Relaxed surfaces of CuAsS (Pnma)

Miller indices refer to the conventional cell with roughly a = 11.3 Å, b = 3.8 Å, c = 5.5 Å. A slab's termination, or an adsorbate's site, needn't be the most stable one. Unless it was free, the lattice is the bulk crystal's, which may come from another functional.

A (100) slab with As2 beyond the crystal's formula (As12Cu10S10), relaxed in r2SCAN:
32
Lattice="3.7699 0 0 0 10.8195 0 0 0 29.4294" pbc="T T F"
S 0.942 6.274 7.28
Cu 2.827 5.231 7.687
As 0.942 1.73 8.945
As 2.827 8.968 8.876
As 2.827 3.289 8.999
As 0.942 7.324 9.271
Cu 0.942 0.418 10.939
S 2.827 9.91 10.938
S 2.827 4.474 11.005
Cu 0.942 5.725 11.071
Cu 2.827 3.034 12.743
Cu 2.827 8.487 12.716
S 0.942 1.76 12.786
S 0.942 7.201 12.81
As 2.827 4.582 14.565
As 2.827 9.998 14.572
As 0.942 0.822 14.857
As 0.942 6.237 14.864
S 2.827 3.618 16.62
S 2.827 9.059 16.644
Cu 0.942 2.333 16.713
Cu 0.942 7.786 16.686
Cu 2.827 5.095 18.359
S 0.942 6.345 18.424
S 0.942 0.91 18.491
Cu 2.827 10.401 18.491
As 2.827 3.496 20.158
As 0.942 7.531 20.43
As 2.827 9.09 20.484
As 0.942 1.852 20.553
Cu 0.942 5.589 21.742
S 2.827 4.546 22.149

A (100) slab with As2S2 beyond the crystal's formula (As12Cu10S12), relaxed in r2SCAN:
34
Lattice="5.4098 0 0 0 7.5398 0 0 0 29.4294" pbc="T T F"
S 0.72 2.691 7.338
S 0.717 6.734 7.343
Cu 5.395 4.712 7.572
As 3.497 0.941 8.817
As 3.41 4.712 8.892
As 1.81 2.775 9.232
As 1.81 6.648 9.234
S 4.436 0.942 10.891
S 4.44 4.712 10.918
Cu 0.288 2.824 11.089
Cu 0.289 6.601 11.094
Cu 3.054 0.942 12.709
Cu 3.052 4.712 12.727
S 1.757 2.827 12.816
S 1.757 6.598 12.822
As 4.591 0.941 14.541
As 4.592 4.713 14.548
As 0.817 2.826 14.881
As 0.818 6.598 14.888
S 3.652 0.942 16.607
S 3.652 4.713 16.613
Cu 2.357 2.827 16.702
Cu 2.356 6.597 16.72
Cu 5.121 0.939 18.335
Cu 5.121 4.716 18.34
S 0.97 2.828 18.511
S 0.974 6.598 18.538
As 3.6 0.892 20.195
As 3.6 4.764 20.198
As 1.999 2.828 20.538
As 1.912 6.598 20.613
Cu 0.014 2.828 21.858
S 4.692 0.805 22.087
S 4.69 4.848 22.091

A (100) slab with Cu2S2 beyond the crystal's formula (As8Cu10S10), relaxed in r2SCAN:
28
Lattice="3.7699 0 0 0 10.8195 0 0 0 27.3342" pbc="T T F"
S 2.827 4.496 7.008
Cu 0.942 5.357 7.556
Cu 2.827 3.116 8.74
S 0.942 1.83 8.918
S 0.942 7.175 8.888
Cu 2.827 8.264 9.286
As 2.827 4.586 10.663
As 2.827 10.114 10.687
As 0.942 0.942 10.936
As 0.942 6.25 10.99
S 2.827 9.107 12.722
Cu 0.942 2.414 12.802
S 2.827 3.7 12.763
Cu 0.942 7.814 12.816
Cu 2.827 5.114 14.537
Cu 2.827 10.524 14.507
S 0.942 0.992 14.577
S 0.942 6.407 14.604
As 2.827 3.543 16.35
As 2.827 9.063 16.388
As 0.942 7.416 16.64
As 0.942 1.878 16.673
Cu 0.942 5.559 18.042
S 2.827 9.953 18.408
S 2.827 4.468 18.453
Cu 0.942 0.417 18.599
Cu 2.827 2.652 19.787
S 0.942 1.79 20.337

A (100) slab with As8Cu2 beyond the crystal's formula (As16Cu10S8), relaxed in r2SCAN:
34
Lattice="3.7699 0 0 0 10.8195 0 0 0 31.454" pbc="T T F"
As 0.942 0.502 7.298
As 0.942 3.683 7.502
As 2.827 10.397 8.553
As 2.827 3.924 9.089
Cu 0.942 2.052 9.194
Cu 2.827 5.432 10.94
S 0.942 6.664 10.927
Cu 2.827 10.765 10.923
S 0.942 1.131 11.221
As 2.827 9.134 12.648
As 2.827 3.897 12.776
As 0.942 7.517 12.992
As 0.942 2.272 13.164
S 2.827 10.134 14.703
S 2.827 4.827 14.846
Cu 0.942 0.599 14.879
Cu 0.942 6.116 14.92
Cu 2.827 8.755 16.521
S 0.942 2.072 16.614
Cu 2.827 3.367 16.578
S 0.942 7.478 16.74
As 2.827 10.39 18.28
As 2.827 4.805 18.468
As 0.942 1.183 18.7
As 0.942 6.435 18.778
S 2.827 9.224 20.207
Cu 0.942 2.746 20.524
S 2.827 3.985 20.546
Cu 0.942 8.046 20.519
Cu 2.827 10.151 22.23
As 0.942 1.203 22.35
As 0.942 7.677 22.887
As 2.827 0.951 23.936
As 2.827 8.61 24.138

A (100) slab with Cu2S2 beyond the crystal's formula (As4Cu6S6), relaxed in r2SCAN:
16
Lattice="3.7699 0 0 0 5.4098 0 0 0 27.3342" pbc="T T F"
S 2.827 4.543 7.028
Cu 0.942 0.039 7.573
Cu 2.827 3.154 8.743
S 0.942 1.83 8.926
As 2.827 4.599 10.67
As 0.942 0.853 10.963
Cu 0.942 2.385 12.802
S 2.827 3.671 12.752
Cu 2.827 5.09 14.532
S 0.942 0.966 14.582
As 2.827 3.558 16.371
As 0.942 1.894 16.664
S 2.827 4.535 18.408
Cu 0.942 0.449 18.592
Cu 2.827 2.743 19.761
S 0.942 1.838 20.306
